Relaxed point defects in AlZnPS (Pca21)

Each is one defect in a periodic cell, named by the atoms that it adds and removes. Nearby atoms may have rearranged, and its site needn't be the most stable one. Unless it was free, the lattice is the bulk crystal's, which may come from another functional.

Al in place of one S atom (Al17P16S15Zn16, charge +3), relaxed in r2SCAN:
64
Lattice="-6.6464 -7.6479 6.3059 6.6464 -7.6479 6.3059 -6.6464 7.6479 6.3059" pbc="T T T"
Al -0.524 -0.983 3.109
S -3.83 -2.906 5.539
P -0.553 -0.984 5.464
P -3.913 0.953 5.471
S -0.528 -4.799 5.564
Zn -6.096 -2.844 6.079
Al -2.758 -0.957 6.155
Al -6.132 0.992 6.185
Al -6.119 -6.712 6.258
Al 0.538 -6.703 6.301
Zn -2.769 -4.891 6.306
Zn 3.844 -4.845 6.35
Zn 0.541 -2.826 6.35
Zn -6.115 4.85 6.338
Zn -2.805 2.794 6.356
Al -5.255 -1.463 8.227
P 3.914 -8.616 8.646
P -6.049 -6.707 8.609
P 0.578 -6.717 8.636
P -2.847 -0.951 8.581
P -6.04 0.93 8.594
S 0.528 -10.556 8.708
P -2.764 -8.629 8.65
S -2.77 -4.825 8.69
S 3.817 -4.766 8.728
S 0.486 -2.907 8.723
S -2.802 2.895 8.722
S -6.117 4.732 8.707
Zn 2.783 -10.474 9.431
Al -0.543 -8.625 9.399
Al 2.768 -6.723 9.421
Al -0.512 -0.984 9.448
Zn -3.892 -10.449 9.521
Al -3.863 -6.727 9.455
Zn -0.533 -4.895 9.504
Al -3.83 1.034 9.5
Zn -7.235 2.857 9.53
Zn -7.411 -5.211 9.635
Al -7.454 -0.715 9.581
Zn -3.443 -2.93 9.712
P -0.6 -8.594 11.783
P -3.911 -6.697 11.791
P -7.249 -0.974 11.841
P -0.61 -0.968 11.775
P -10.564 0.932 11.786
P -3.911 0.945 11.811
S -0.553 -12.428 11.885
S -3.872 -10.547 11.885
S -7.199 -4.792 11.889
S -0.558 -4.754 11.871
S -10.523 -2.899 11.894
S -3.846 -2.897 11.939
Al -2.822 -8.619 12.557
Al -6.111 -6.724 12.585
Zn -6.116 -2.833 12.639
Al -9.481 -0.976 12.62
Al -2.785 -0.944 12.618
Zn -2.773 -4.898 12.686
P -2.839 -8.645 14.91
P -6.128 -6.718 14.932
S -2.797 -4.828 15.041
Al -3.92 -6.724 15.751
Zn -7.211 -4.859 15.8
Zn -3.924 -10.471 15.856

Al in place of one S atom (Al17P16S15Zn16, charge +5), relaxed in r2SCAN:
64
Lattice="-6.6464 -7.6479 6.3059 6.6464 -7.6479 6.3059 -6.6464 7.6479 6.3059" pbc="T T T"
Al -0.497 -0.998 3.077
P -0.431 -0.991 5.43
P 2.716 -6.717 5.548
S -0.519 -4.811 5.574
S -3.758 -2.91 5.553
P -3.957 0.893 5.554
Al -6.264 1.249 6.125
Al -2.563 -1.011 6.157
Al -6.124 -6.717 6.263
Al 0.523 -6.724 6.337
Zn -2.751 -4.954 6.341
Zn -6.082 4.932 6.347
Zn 3.815 -4.875 6.432
Zn 0.59 -2.861 6.359
Zn -2.8 2.772 6.446
Al -5.001 -0.72 7.177
P -6.038 -6.718 8.609
P -2.99 -1.005 8.554
P -6.069 0.931 8.567
P -2.75 -8.656 8.716
P 3.921 -8.651 8.667
P 0.549 -6.72 8.685
S -2.805 -4.83 8.699
S 0.497 -2.906 8.715
S -6.096 4.715 8.7
S 0.515 -10.579 8.774
S 3.789 -4.83 8.815
S -2.825 2.865 8.773
Zn 2.801 -10.514 9.409
Al -0.533 -8.635 9.431
Al 2.736 -6.793 9.427
Zn -0.572 -4.86 9.449
Al -0.502 -0.997 9.441
Al -3.859 -6.745 9.478
Al -3.865 1.012 9.547
Zn -7.286 2.929 9.549
Zn -3.889 -10.471 9.571
Zn -7.442 -5.311 9.689
Zn -3.444 -2.934 9.737
Al -7.522 -0.559 9.656
P -3.846 -6.719 11.814
S -0.65 -4.587 11.815
P -0.644 -0.948 11.767
P -10.57 0.9 11.814
S -0.599 -12.461 11.879
S -3.82 -10.567 11.928
Zn 0.61 -10.596 11.917
P -0.503 -8.561 11.927
S -7.218 -4.835 11.927
S -10.508 -2.938 11.946
P -7.251 -0.987 11.866
S -3.89 -2.909 11.954
Al -2.809 -8.645 12.642
Al -6.046 -6.723 12.597
Zn -6.141 -2.868 12.648
Al -2.811 -0.964 12.635
Zn -2.834 -4.875 12.729
Al -9.472 -0.997 12.667
P -6.138 -6.733 14.929
P -2.843 -8.697 14.973
S -2.821 -4.868 15.069
Al -3.953 -6.77 15.783
Zn -7.251 -4.919 15.801
Zn -3.925 -10.523 15.924

Al in place of one S atom (Al17P16S15Zn16, charge -1), loosely relaxed in r2SCAN:
64
Lattice="-6.6464 -7.6479 6.3059 6.6464 -7.6479 6.3059 -6.6464 7.6479 6.3059" pbc="T T T"
S 0.493 -2.797 2.433
Al -0.497 -0.743 3.123
P -3.897 -6.643 5.493
S -0.477 -4.774 5.531
S -3.764 -2.858 5.473
P -0.55 -0.909 5.462
P -3.916 0.931 5.488
Al 0.532 -6.73 6.242
Al -6.121 -6.582 6.268
Zn 3.829 -4.859 6.304
Zn -2.728 -4.804 6.334
Zn -6.172 -2.842 6.271
Zn 0.544 -2.774 6.321
Al -2.759 -0.963 6.277
Al -6.114 0.862 6.296
Zn -2.858 2.792 6.377
Zn -6.093 4.88 6.366
Al -5.752 -3.457 8.507
P -2.823 -8.575 8.615
P 3.967 -8.533 8.63
P 0.587 -6.759 8.591
P -6.087 -6.262 8.639
P -2.678 -0.966 8.637
P -6.106 0.707 8.645
S 0.54 -10.518 8.745
S -2.593 -4.792 8.714
S 3.658 -4.772 8.69
S 0.477 -2.86 8.708
S -2.891 2.866 8.724
Al -0.599 -8.602 9.389
Al 2.739 -6.731 9.445
Al -3.841 -6.58 9.402
Al -0.508 -0.897 9.442
Al -3.889 0.872 9.409
Zn -3.915 -10.426 9.491
Zn 2.87 -10.415 9.456
Zn -0.427 -4.907 9.527
Al -7.254 -1.38 9.453
Zn -7.138 2.68 9.462
Zn -3.785 -2.809 9.619
Zn -7.601 -4.359 9.75
S -0.638 -12.449 11.715
P -0.619 -8.62 11.715
P -3.894 -6.651 11.761
P -7.253 -0.99 11.793
P -0.534 -0.908 11.805
P -3.919 0.933 11.759
S -3.866 -10.511 11.864
S -0.458 -4.79 11.915
S -10.511 -2.866 11.853
S -7.233 -4.759 12.031
S -3.766 -2.854 12
Al -2.795 -8.58 12.566
Al -6.082 -6.679 12.592
Al -9.456 -0.936 12.577
Al -2.735 -0.907 12.598
Zn -2.719 -4.856 12.654
Zn -6.07 -2.774 12.686
P -2.781 -8.607 14.921
P -6.01 -6.671 14.928
S -2.74 -4.778 15.022
Zn -7.247 -4.872 15.698
Zn -3.965 -10.402 15.762
Al -3.826 -6.679 15.754

Al in place of one S atom (Al17P16S15Zn16, charge -3), relaxed in r2SCAN:
64
Lattice="-6.6464 -7.6479 6.3059 6.6464 -7.6479 6.3059 -6.6464 7.6479 6.3059" pbc="T T T"
S 0.52 -2.879 2.413
Al -0.503 -0.945 3.122
S -3.763 -2.865 5.449
P -3.926 -6.652 5.489
P -0.557 -0.95 5.476
P -3.916 0.929 5.485
S -0.503 -4.756 5.583
Al -6.138 -6.659 6.291
Al 0.528 -6.714 6.275
Zn 3.872 -4.885 6.339
Al -2.768 -0.974 6.279
Al -6.124 0.913 6.284
Zn -6.091 4.859 6.332
Zn -2.785 -4.812 6.363
Zn -6.081 -2.776 6.397
Zn 0.559 -2.777 6.368
Zn -2.809 2.772 6.37
P -2.797 -8.6 8.627
P 3.941 -8.577 8.628
P -6.085 -6.721 8.633
P 0.597 -6.739 8.611
P -2.675 -0.945 8.622
P -6.084 1.035 8.623
S 0.509 -10.519 8.685
S -2.674 -4.816 8.719
S 3.743 -4.825 8.706
Al -6.077 -2.989 8.717
S 0.549 -2.862 8.741
S -2.852 2.881 8.736
Zn 2.79 -10.425 9.425
Al -0.583 -8.593 9.391
Al -3.878 -6.652 9.408
Al 2.763 -6.727 9.439
Al -7.158 -0.953 9.402
Al -0.512 -0.911 9.425
Al -3.887 0.902 9.4
Zn -3.891 -10.433 9.517
Zn -0.486 -4.894 9.482
Zn -7.238 -4.812 9.526
Zn -3.915 -2.778 9.523
Zn -7.189 2.826 9.517
P -0.601 -8.589 11.707
S -0.589 -12.463 11.774
P -3.904 -6.672 11.769
P -7.279 -0.909 11.798
P -0.562 -0.945 11.778
P -3.921 0.933 11.759
S -3.845 -10.52 11.892
S -0.495 -4.774 11.865
S -10.489 -2.872 11.866
S -7.226 -4.819 11.975
S -3.782 -2.872 11.98
Zn -6.111 -2.783 12.545
Al -2.764 -8.57 12.587
Al -6.101 -6.694 12.6
Al -9.454 -0.915 12.592
Al -2.762 -0.938 12.593
Zn -2.748 -4.855 12.653
P -2.774 -8.535 14.932
P -6.042 -6.663 14.937
S -2.778 -4.773 15.029
Al -3.872 -6.678 15.749
Zn -3.805 -10.429 15.766
Zn -7.236 -4.862 15.753

Al in place of one S atom (Al17P16S15Zn16, charge +2, atomic moments summing to 0.4 μB), relaxed in r2SCAN:
64
Lattice="-6.6464 -7.6479 6.3059 6.6464 -7.6479 6.3059 -6.6464 7.6479 6.3059" pbc="T T T"
Al -0.529 -0.982 3.112
S -3.774 -2.929 5.457
P -0.57 -0.971 5.463
P -3.912 0.947 5.475
S -0.524 -4.795 5.565
Zn -6.021 -2.755 6.112
Al -2.785 -0.979 6.179
Al -6.135 0.948 6.196
Al -6.124 -6.685 6.259
Al 0.543 -6.694 6.3
Zn -2.769 -4.889 6.306
Zn 3.869 -4.847 6.341
Zn 0.529 -2.812 6.344
Zn -6.12 4.843 6.342
Zn -2.812 2.792 6.359
Al -5.277 -1.5 8.219
P -2.786 -8.628 8.647
P 3.913 -8.602 8.632
P -6.054 -6.701 8.614
P 0.574 -6.702 8.633
P -2.818 -0.964 8.585
P -6.053 0.903 8.585
S 0.524 -10.55 8.711
S -2.791 -4.806 8.702
S 3.822 -4.771 8.726
S 0.492 -2.901 8.723
S -2.797 2.889 8.727
S -6.129 4.721 8.716
Zn 2.797 -10.475 9.402
Al -0.563 -8.612 9.378
Al 2.764 -6.72 9.43
Zn -3.898 -10.458 9.527
Al -3.868 -6.721 9.463
Zn -0.544 -4.881 9.507
Al -0.532 -0.987 9.456
Al -3.843 1.01 9.467
Zn -7.234 2.803 9.525
Zn -7.394 -5.176 9.632
Al -7.363 -0.848 9.608
Zn -3.562 -2.905 9.708
P -0.633 -8.589 11.727
P -3.924 -6.701 11.802
P -0.596 -0.959 11.786
P -10.571 0.937 11.783
P -3.906 0.95 11.792
S -0.521 -12.378 11.906
S -3.878 -10.549 11.893
S -7.203 -4.783 11.893
S -0.551 -4.765 11.871
S -10.527 -2.897 11.891
P -7.269 -0.954 11.888
S -3.846 -2.896 11.958
Al -2.815 -8.622 12.567
Al -6.123 -6.72 12.594
Zn -6.122 -2.813 12.647
Al -9.498 -0.966 12.621
Al -2.78 -0.935 12.606
Zn -2.765 -4.904 12.674
P -2.795 -8.647 14.927
P -6.123 -6.722 14.941
S -2.795 -4.837 15.025
Al -3.905 -6.739 15.744
Zn -3.914 -10.462 15.842
Zn -7.198 -4.857 15.821

Al in place of one S atom (Al17P16S15Zn16, charge +4, atomic moments summing to 0.4 μB), relaxed in r2SCAN:
64
Lattice="-6.6464 -7.6479 6.3059 6.6464 -7.6479 6.3059 -6.6464 7.6479 6.3059" pbc="T T T"
S 0.549 -2.909 2.402
Al -0.508 -0.982 3.091
P -0.485 -0.989 5.446
P 2.732 -6.712 5.536
S -3.784 -2.942 5.526
S -0.524 -4.807 5.578
P -3.977 0.849 5.574
Zn -6.063 -2.865 5.957
Al -2.642 -1.037 6.164
Al -6.252 1.131 6.152
Al -6.119 -6.71 6.262
Al 0.533 -6.724 6.31
Zn -2.761 -4.951 6.325
Zn -6.093 4.903 6.348
Zn 3.837 -4.863 6.41
Zn 0.562 -2.847 6.369
Zn -2.823 2.738 6.423
Al -5.085 -0.917 7.515
P -6.047 -6.703 8.61
P -2.864 -0.972 8.588
P -6.062 1 8.595
S 0.518 -10.565 8.725
P -2.758 -8.645 8.666
P 3.918 -8.644 8.661
P 0.553 -6.718 8.653
S -2.803 -4.823 8.693
S 0.495 -2.894 8.73
S 3.78 -4.833 8.797
S -2.796 2.875 8.763
Zn 2.781 -10.501 9.417
Al -0.545 -8.631 9.4
Al -0.499 -0.965 9.447
Zn -3.877 -10.463 9.548
Al 2.727 -6.797 9.455
Al -3.863 -6.74 9.461
Zn -0.561 -4.871 9.459
Al -3.831 1.023 9.538
Al -7.436 -0.638 9.58
Zn -7.281 2.945 9.558
Zn -7.442 -5.279 9.676
Zn -3.443 -2.906 9.707
P -0.596 -8.56 11.817
P -3.892 -6.711 11.797
S -0.609 -4.653 11.83
P -7.24 -0.992 11.824
P -0.628 -0.951 11.776
P -10.565 0.892 11.792
S -0.563 -12.421 11.907
S -3.856 -10.568 11.91
S -7.233 -4.83 11.918
S -10.516 -2.949 11.922
S -3.88 -2.909 11.932
Al -2.836 -8.637 12.595
Al -6.083 -6.722 12.603
Zn -6.139 -2.864 12.645
Al -9.469 -1.009 12.624
Al -2.803 -0.966 12.628
Zn -2.812 -4.886 12.689
P -2.812 -8.69 14.938
P -6.105 -6.709 14.942
S -2.806 -4.844 15.041
Al -3.909 -6.754 15.76
Zn -7.206 -4.873 15.821
Zn -3.918 -10.507 15.889

Al in place of one S atom (Al17P16S15Zn16, charge -2, atomic moments summing to 0.4 μB), relaxed in r2SCAN:
64
Lattice="-6.6464 -7.6479 6.3059 6.6464 -7.6479 6.3059 -6.6464 7.6479 6.3059" pbc="T T T"
S 0.519 -2.864 2.414
Al -0.499 -0.896 3.122
P -3.917 -6.648 5.494
S -3.765 -2.865 5.451
P -0.55 -0.941 5.474
P -3.912 0.926 5.487
S -0.502 -4.766 5.563
Al 0.536 -6.711 6.261
Al -6.133 -6.632 6.287
Zn 3.871 -4.872 6.326
Zn -6.097 -2.766 6.325
Al -2.761 -0.976 6.278
Al -6.12 0.897 6.286
Zn -6.092 4.862 6.339
Zn -2.771 -4.807 6.361
Zn 0.552 -2.787 6.352
Zn -2.826 2.778 6.372
P -2.806 -8.593 8.622
P 3.949 -8.568 8.628
P 0.603 -6.736 8.602
P -6.102 -6.593 8.647
Al -5.964 -3.043 8.641
P -2.674 -0.958 8.628
P -6.1 0.905 8.636
S 0.521 -10.512 8.703
S -2.652 -4.814 8.725
S 3.732 -4.796 8.708
S 0.517 -2.867 8.729
S -2.865 2.868 8.732
Zn 2.817 -10.428 9.429
Al -0.586 -8.587 9.38
Al 2.765 -6.728 9.441
Al -3.874 -6.635 9.41
Al -7.259 -1.064 9.443
Al -0.508 -0.906 9.43
Al -3.887 0.884 9.407
Zn -3.892 -10.438 9.507
Zn -0.471 -4.9 9.504
Zn -7.16 2.779 9.491
Zn -7.35 -4.734 9.604
Zn -3.839 -2.81 9.558
P -0.613 -8.586 11.697
S -0.588 -12.438 11.765
P -3.903 -6.664 11.769
P -7.269 -0.938 11.809
P -0.547 -0.931 11.787
P -3.912 0.937 11.762
S -3.852 -10.523 11.881
S -0.484 -4.78 11.885
S -10.496 -2.874 11.86
S -7.226 -4.789 11.981
S -3.77 -2.866 11.984
Al -2.779 -8.577 12.568
Al -6.096 -6.687 12.594
Zn -6.082 -2.781 12.597
Al -9.461 -0.926 12.587
Al -2.747 -0.927 12.595
Zn -2.738 -4.856 12.656
P -2.812 -8.56 14.919
P -6.041 -6.655 14.933
S -2.762 -4.78 15.026
Zn -7.239 -4.853 15.74
Zn -3.878 -10.426 15.77
Al -3.869 -6.668 15.753

Al in place of one Zn atom (Al17P16S16Zn15, charge +1), loosely relaxed in r2SCAN:
64
Lattice="-6.6464 -7.6479 6.3059 6.6464 -7.6479 6.3059 -6.6464 7.6479 6.3059" pbc="T T T"
S 0.534 -2.876 2.411
Al -0.534 -0.954 3.115
P -0.595 -0.964 5.467
P -3.906 0.972 5.465
S -0.543 -4.766 5.567
S -3.909 -2.877 5.583
Al -6.086 -6.72 6.283
Al 0.538 -6.696 6.264
Al -6.083 -2.834 6.333
Zn 0.533 -2.796 6.344
Al -2.787 -0.914 6.282
Al -6.096 0.969 6.28
Zn -2.776 2.809 6.338
Zn -6.109 4.857 6.339
Zn -2.765 -4.887 6.37
Zn 3.836 -4.835 6.357
P -2.735 -8.604 8.621
P 3.907 -8.601 8.624
P -6.057 -6.692 8.626
P 0.581 -6.688 8.62
S -6.123 -2.87 8.643
P -2.744 -0.951 8.626
P -6.057 0.973 8.624
S 0.526 -10.522 8.707
S -2.789 -4.772 8.73
S 3.851 -4.761 8.722
S 0.532 -2.872 8.718
S -2.793 2.885 8.721
Zn 2.767 -10.441 9.445
Al -0.531 -8.596 9.403
Al -3.853 -6.705 9.429
Al 2.785 -6.698 9.418
Al -7.197 -0.911 9.412
Al -0.534 -0.945 9.421
Al -3.855 0.956 9.429
Zn -3.868 -10.437 9.488
Zn -7.21 -4.882 9.492
Zn -0.531 -4.845 9.493
Zn -3.836 -2.799 9.493
Zn -7.188 2.81 9.494
P -0.563 -8.632 11.789
P -3.9 -6.696 11.779
P -7.22 -0.96 11.761
P -0.586 -0.946 11.773
P -10.545 0.956 11.773
P -3.897 0.968 11.779
S -0.499 -12.372 11.883
S -3.859 -10.522 11.87
S -7.17 -4.766 11.86
S -0.537 -4.775 11.87
S -10.505 -2.875 11.877
S -3.854 -2.875 11.86
Al -2.803 -8.604 12.585
Al -6.112 -6.705 12.57
Zn -2.785 -4.85 12.647
Zn -6.096 -2.795 12.627
Al -9.425 -0.954 12.571
Al -2.788 -0.943 12.576
P -2.748 -8.604 14.929
P -6.062 -6.689 14.926
S -2.793 -4.761 15.03
Al -3.859 -6.691 15.725
Zn -7.194 -4.844 15.743
Zn -3.875 -10.436 15.811

S in place of one P atom (Al40P39S41Zn40, charge +1), relaxed in r2SCAN:
160
Lattice="0 15.2958 0 6.6464 7.6479 -12.6118 -13.2928 7.6479 -6.3059" pbc="T T T"
P -2.765 14.326 -16.607
S -6.061 16.233 -16.605
P -2.74 21.988 -16.602
P -6.062 23.898 -16.603
S -2.82 18.162 -16.515
S -6.092 20.056 -16.51
S -2.796 25.817 -16.503
S -6.107 27.729 -16.515
Al -7.215 14.294 -15.786
Al -0.541 14.348 -15.796
Al -3.81 16.235 -15.785
Al -7.187 22.001 -15.797
Al -0.536 21.995 -15.798
Al -3.86 23.889 -15.795
Zn -3.86 12.478 -15.711
Zn -0.542 18.087 -15.724
Zn -7.238 18.196 -15.694
Zn -3.844 20.163 -15.707
Zn -7.194 25.729 -15.733
Zn -0.548 25.738 -15.727
P -7.215 14.346 -13.455
P -3.913 16.252 -13.455
P 2.739 16.253 -13.451
P -0.583 14.341 -13.447
S -7.167 18.162 -13.355
P -7.226 21.984 -13.448
P -0.583 21.986 -13.447
P -3.902 23.899 -13.446
P 2.733 23.898 -13.449
S -7.175 25.819 -13.352
S -0.535 10.523 -13.346
S -3.851 12.413 -13.344
S 2.786 12.424 -13.347
S -0.535 18.168 -13.346
S -3.848 20.065 -13.34
S 2.787 20.066 -13.345
Al -9.436 14.349 -12.651
Al 3.843 21.994 -12.658
Zn -2.777 10.433 -12.561
Zn 3.841 10.446 -12.594
Zn -6.096 12.489 -12.576
Zn 0.535 12.498 -12.571
Al -2.782 14.339 -12.643
Al 3.858 14.352 -12.647
Al -6.103 16.239 -12.626
Al 0.538 16.242 -12.64
Zn -9.438 18.095 -12.574
Zn -2.775 18.092 -12.565
Zn 3.861 18.089 -12.576
Zn 0.535 20.149 -12.57
Zn -6.092 20.16 -12.566
Al -9.431 22.001 -12.644
Al -2.782 22 -12.639
Al -6.105 23.89 -12.646
Al 0.528 23.891 -12.645
Zn -9.424 25.739 -12.574
P 3.906 6.707 -10.304
P 0.575 8.608 -10.292
P -9.384 14.339 -10.302
P -2.74 14.334 -10.294
P 3.906 14.341 -10.294
P -6.058 16.25 -10.285
P 0.579 16.254 -10.288
P -9.392 21.99 -10.289
P -2.742 21.983 -10.289
P -6.063 23.896 -10.296
S -9.44 10.517 -10.191
S -2.792 10.521 -10.189
S 3.866 10.51 -10.202
S -6.115 12.419 -10.203
S 0.533 12.414 -10.193
S -9.434 18.168 -10.201
S -2.79 18.17 -10.194
S 3.856 18.171 -10.197
S -6.119 20.063 -10.196
S 0.541 20.072 -10.192
Al -3.859 8.593 -9.49
Al 2.769 8.595 -9.482
Al -7.182 14.343 -9.494
Al -0.533 14.347 -9.488
Al -10.508 16.241 -9.499
Al -3.848 16.241 -9.485
Al 2.782 16.244 -9.489
Al -7.184 21.995 -9.496
Al -0.538 21.996 -9.488
Al -10.515 23.891 -9.494
Zn -7.186 10.441 -9.437
Zn -0.55 10.447 -9.413
Zn -10.509 12.499 -9.441
Zn -3.867 12.495 -9.424
Zn 2.777 12.512 -9.423
Zn -7.19 18.089 -9.422
Zn -0.541 18.096 -9.42
Zn -10.51 20.142 -9.44
Zn -3.869 20.144 -9.422
Zn 2.786 20.143 -9.424
P -0.581 6.691 -7.137
P -10.54 8.604 -7.121
P -3.902 8.607 -7.139
P 2.74 8.605 -7.139
S -7.165 10.524 -7.051
S -10.487 12.421 -7.052
P -7.221 14.339 -7.144
P -0.578 14.341 -7.135
P -10.547 16.251 -7.147
P -3.898 16.254 -7.134
P 2.743 16.254 -7.137
S -10.491 20.06 -7.051
P -7.221 21.983 -7.143
S 2.797 4.774 -7.043
S -0.532 10.527 -7.034
S -3.853 12.421 -7.04
S 2.796 12.423 -7.042
S -7.171 18.168 -7.044
S -0.531 18.175 -7.037
S -3.854 20.066 -7.04
Al -12.75 8.587 -6.402
Al -9.422 21.979 -6.352
Zn 0.543 4.854 -6.266
Al -2.788 6.701 -6.341
Al -6.105 8.593 -6.342
Al 0.53 8.597 -6.338
Zn -2.781 10.445 -6.264
Zn -9.402 10.459 -6.295
Zn -12.725 12.517 -6.291
Zn -6.098 12.502 -6.265
Zn 0.543 12.502 -6.266
Al -2.784 14.346 -6.337
Al -9.424 14.353 -6.344
Al -12.751 16.241 -6.345
Al -6.104 16.241 -6.337
Al 0.536 16.248 -6.339
Zn -9.415 18.08 -6.271
Zn -2.778 18.095 -6.258
Zn -12.733 20.126 -6.296
Zn -6.099 20.143 -6.267
P -2.747 6.691 -3.989
P -6.075 8.601 -3.988
P 0.579 8.604 -3.987
P -2.741 14.336 -3.98
P -6.07 16.254 -3.984
P 0.574 16.256 -3.98
S -6.129 4.773 -3.888
S 0.53 4.771 -3.883
S -2.796 10.526 -3.886
S -6.122 12.413 -3.886
S 0.53 12.422 -3.883
S -2.796 18.175 -3.876
Al -0.541 6.701 -3.19
Al -3.864 8.597 -3.191
Al -0.535 14.349 -3.186
Al -3.864 16.243 -3.192
Zn -0.549 2.801 -3.114
Zn -3.875 4.858 -3.12
Zn -0.547 10.444 -3.125
Zn -3.871 12.499 -3.119
P -0.584 6.69 -0.836
P -0.582 14.33 -0.812
S -0.526 2.869 -0.7
S -0.534 10.52 -0.738

Zn in place of one Al atom (Al39P40S40Zn41, charge -1), relaxed in r2SCAN:
160
Lattice="0 15.2958 0 6.6464 7.6479 -12.6118 -13.2928 7.6479 -6.3059" pbc="T T T"
P -2.742 14.346 -16.604
P -6.065 16.252 -16.58
P -2.744 21.985 -16.6
P -6.065 23.9 -16.6
S -2.79 18.166 -16.503
S -6.116 20.069 -16.507
S -2.79 25.817 -16.504
S -6.116 27.719 -16.503
Al -0.547 14.349 -15.802
Al -7.169 14.37 -15.797
Al -3.885 16.243 -15.797
Al -7.178 21.989 -15.805
Al -0.54 21.996 -15.798
Al -3.86 23.891 -15.802
Zn -3.867 12.508 -15.747
Zn -7.177 18.072 -15.731
Zn -0.553 18.089 -15.734
Zn -3.868 20.135 -15.743
Zn -7.181 25.75 -15.739
Zn -0.544 25.735 -15.733
P -7.225 21.986 -13.45
S -3.851 12.422 -13.351
P -7.229 14.332 -13.438
P -0.585 14.34 -13.447
P -3.901 16.254 -13.437
P 2.741 16.255 -13.447
P -0.583 21.989 -13.445
P -3.905 23.901 -13.447
P 2.747 23.902 -13.444
S -0.529 10.524 -13.347
S 2.781 12.431 -13.347
S -7.181 18.177 -13.334
S -0.535 18.17 -13.346
S -3.851 20.067 -13.348
S 2.777 20.065 -13.344
S -7.175 25.819 -13.35
Al 3.863 14.351 -12.65
Al -6.111 16.242 -12.651
Al 3.885 21.992 -12.659
Zn -2.778 10.445 -12.58
Zn 3.903 10.45 -12.598
Zn -6.1 12.5 -12.572
Zn 0.542 12.505 -12.575
Al -9.43 14.348 -12.642
Al -2.788 14.353 -12.645
Al 0.536 16.242 -12.649
Zn -9.428 18.095 -12.57
Zn -2.78 18.087 -12.568
Zn 3.868 18.098 -12.579
Zn -6.101 20.147 -12.575
Zn 0.54 20.147 -12.574
Al -9.429 21.995 -12.645
Al -2.787 21.996 -12.649
Al -6.112 23.89 -12.648
Al 0.549 23.891 -12.649
Zn -9.427 25.741 -12.574
P 3.911 6.695 -10.298
P 0.582 8.605 -10.294
P -9.394 14.339 -10.288
P -2.741 14.335 -10.291
P 3.904 14.342 -10.294
P -6.066 16.247 -10.292
P 0.577 16.255 -10.296
P -9.387 21.988 -10.298
P -2.743 21.985 -10.294
P -6.066 23.897 -10.294
S -9.438 10.523 -10.202
S -2.794 10.521 -10.197
S 3.855 10.522 -10.199
S -6.114 12.416 -10.191
S 0.527 12.423 -10.193
S -9.443 18.171 -10.188
S -2.791 18.171 -10.188
S 3.854 18.174 -10.195
S -6.112 20.066 -10.193
S 0.526 20.068 -10.193
Al -3.862 8.593 -9.491
Al 2.795 8.597 -9.5
Al -7.187 14.346 -9.493
Al -0.537 14.352 -9.488
Al -10.511 16.244 -9.488
Al -3.862 16.241 -9.494
Al 2.785 16.247 -9.495
Al -7.188 21.994 -9.489
Al -0.536 22 -9.493
Al -10.509 23.889 -9.466
Zn -7.196 10.438 -9.424
Zn -0.544 10.444 -9.425
Zn -10.514 12.494 -9.416
Zn -3.867 12.497 -9.423
Zn 2.788 12.492 -9.435
Zn -7.19 18.087 -9.43
Zn -0.544 18.093 -9.416
Zn -3.867 20.146 -9.422
Zn -10.515 20.158 -9.416
Zn 2.785 20.162 -9.431
P -0.58 6.695 -7.142
P -10.548 8.602 -7.145
P -3.897 8.605 -7.139
P 2.747 8.605 -7.14
P -7.224 14.338 -7.139
P -0.579 14.344 -7.138
P -10.549 16.253 -7.136
P -3.903 16.255 -7.143
P 2.745 16.251 -7.143
P -7.217 21.981 -7.139
S 2.792 4.774 -7.045
S -7.161 10.527 -7.042
S -0.53 10.524 -7.042
S -10.5 12.422 -7.04
S -3.848 12.423 -7.041
S 2.793 12.423 -7.049
S -7.172 18.171 -7.043
S -0.529 18.173 -7.036
S -10.497 20.073 -7.039
S -3.846 20.066 -7.039
Al -9.436 22.024 -6.354
Zn 0.545 4.857 -6.264
Al -2.782 6.7 -6.336
Zn -12.748 8.559 -6.315
Al -6.107 8.593 -6.342
Al 0.543 8.597 -6.34
Zn -9.432 10.417 -6.289
Zn -2.778 10.446 -6.262
Zn -12.776 12.472 -6.297
Zn -6.099 12.498 -6.265
Zn 0.546 12.505 -6.267
Al -9.435 14.342 -6.343
Al -2.784 14.354 -6.337
Al -12.759 16.245 -6.342
Al -6.107 16.242 -6.339
Al 0.543 16.245 -6.323
Zn -9.43 18.103 -6.277
Zn -2.776 18.09 -6.257
Zn -6.098 20.147 -6.267
Zn -12.768 20.169 -6.286
P -2.741 6.691 -3.984
P -6.065 8.604 -3.987
P 0.579 8.608 -3.988
P -2.744 14.339 -3.992
P -6.064 16.249 -3.987
P 0.578 16.255 -3.982
S -6.119 4.77 -3.888
S 0.532 4.773 -3.894
S -2.792 10.526 -3.884
S -6.118 12.42 -3.887
S 0.533 12.42 -3.898
S -2.794 18.173 -3.89
Al -0.532 6.699 -3.185
Al -3.861 8.597 -3.187
Al -0.54 14.349 -3.163
Al -3.856 16.244 -3.181
Zn -0.539 2.793 -3.068
Zn -3.868 4.849 -3.116
Zn -0.539 10.453 -3.114
Zn -3.869 12.506 -3.113
P -0.578 6.7 -0.836
P -0.59 14.33 -0.844
S -0.553 2.907 -0.744
S -0.53 10.517 -0.735
